Relaxed crystal structures

ScRh3Be (Pm-3m), relaxed in r2SCAN:
{"group": "Pm-3m", "cell": {"a": 4.135}, "sites": [["Sc", "1a", 0, 0, 0], ["Rh", "3c", 0, 0.5, 0.5], ["Be", "1b", 0.5, 0.5, 0.5]]}

ScPd3Be (Pm-3m), relaxed in r2SCAN:
{"group": "Pm-3m", "cell": {"a": 4.236}, "sites": [["Sc", "1a", 0, 0, 0], ["Pd", "3c", 0, 0.5, 0.5], ["Be", "1b", 0.5, 0.5, 0.5]]}

ScNiGa3 (Pm-3m), relaxed in r2SCAN:
{"group": "Pm-3m", "cell": {"a": 4.45}, "sites": [["Sc", "1a", 0, 0, 0], ["Ga", "3c", 0, 0.5, 0.5], ["Ni", "1b", 0.5, 0.5, 0.5]]}

Sc3BBi (Pm-3m), relaxed in r2SCAN:
{"group": "Pm-3m", "cell": {"a": 4.675}, "sites": [["Bi", "1a", 0, 0, 0], ["Sc", "3c", 0, 0.5, 0.5], ["B", "1b", 0.5, 0.5, 0.5]]}
